Relaxed structures: Ge/Ge0.9375Sn0.0625 on Ge0.9375Sn0.0625(001)

Each layer is strained to the substrate's lattice, and an alloy is one quasirandom cell.

A superlattice of the two layers (Ge94Sn2), relaxed in r2SCAN:
96
Lattice="8.0681 0 0 0 8.0681 0 0 0 33.9872" pbc="T T T"
Ge 4.036 4.036 0.672
Ge 8.067 4.046 0.691
Ge 4.04 8.067 0.682
Ge 8.063 8.057 0.701
Ge 2.022 4.039 2.089
Ge 6.047 4.039 2.092
Ge 2.022 8.064 2.093
Ge 6.047 8.064 2.102
Ge 2.019 2.018 3.495
Ge 6.05 2.019 3.499
Ge 6.046 6.049 3.509
Ge 2.022 6.051 3.504
Ge 0.001 2.018 4.905
Ge 4.034 2.018 4.908
Ge 0.001 6.05 4.908
Ge 4.034 6.05 4.917
Ge 0.001 0.001 6.316
Ge 4.034 0.002 6.319
Ge 0.001 4.034 6.317
Ge 4.034 4.032 6.32
Ge 2.016 0.001 7.726
Ge 6.052 0.001 7.726
Ge 2.016 4.033 7.726
Ge 6.052 4.033 7.726
Ge 2.016 2.018 9.135
Ge 6.052 2.017 9.136
Ge 2.017 6.051 9.133
Ge 6.051 6.051 9.134
Ge 0.001 2.018 10.543
Ge 4.033 2.018 10.542
Ge 0.001 6.05 10.542
Ge 4.033 6.05 10.542
Ge 0.002 0 11.947
Ge 4.032 0 11.948
Ge 0.001 4.034 11.951
Ge 4.033 4.034 11.952
Ge 6.052 0.001 13.35
Ge 2.016 0.001 13.359
Ge 2.016 4.033 13.362
Ge 6.052 4.033 13.358
Ge 2.016 2.016 14.771
Ge 6.052 2.012 14.762
Ge 2.015 6.052 14.768
Ge 6.053 6.056 14.758
Ge 4.039 2.012 16.174
Ge 8.063 2.013 16.178
Ge 4.039 6.055 16.166
Ge 8.063 6.055 16.174
Ge 4.045 4.039 17.567
Ge 8.056 4.035 17.577
Ge 4.035 8.063 17.586
Ge 8.066 8.066 17.595
Ge 2.022 4.038 18.951
Ge 6.046 4.038 19.002
Ge 2.021 8.063 19
Ge 6.046 8.064 19.006
Ge 2.029 2.043 20.368
Ge 6.039 2.018 20.409
Ge 2.018 6.023 20.388
Ge 6.048 6.05 20.427
Ge 0.02 2.036 21.768
Ge 4.013 2.034 21.819
Ge 0.018 6.031 21.818
Ge 4.013 6.032 21.824
Ge 0.082 0.026 23.151
Ge 3.944 0 23.194
Ge 0.002 4.004 23.236
Ge 4.032 4.031 23.275
Ge 1.992 0.022 24.661
Sn 6.067 0.017 24.677
Ge 1.997 4.016 24.672
Ge 6.071 4.007 24.681
Ge 1.932 6.053 26.039
Ge 2.013 2.021 26.129
Ge 6.148 5.954 26.128
Ge 6.048 2.103 26.217
Ge 0.018 2.038 27.584
Ge 4.012 2.042 27.597
Ge 0.028 6.03 27.575
Sn 4.017 6.036 27.58
Ge 0.003 0.002 28.979
Ge 0.03 4.032 29.021
Ge 4.035 0.09 29.064
Ge 4.007 3.952 29.106
Ge 1.999 0.02 30.436
Ge 6.072 0.021 30.432
Ge 6.071 4.016 30.438
Ge 1.998 4.015 30.49
Ge 2.016 6.063 31.848
Ge 6.053 6.054 31.828
Ge 1.991 2.005 31.887
Ge 6.079 2.017 31.867
Ge 4.039 6.057 33.249
Ge 4.039 2.012 33.254
Ge 8.064 2.013 33.304
Ge 8.064 6.057 33.254
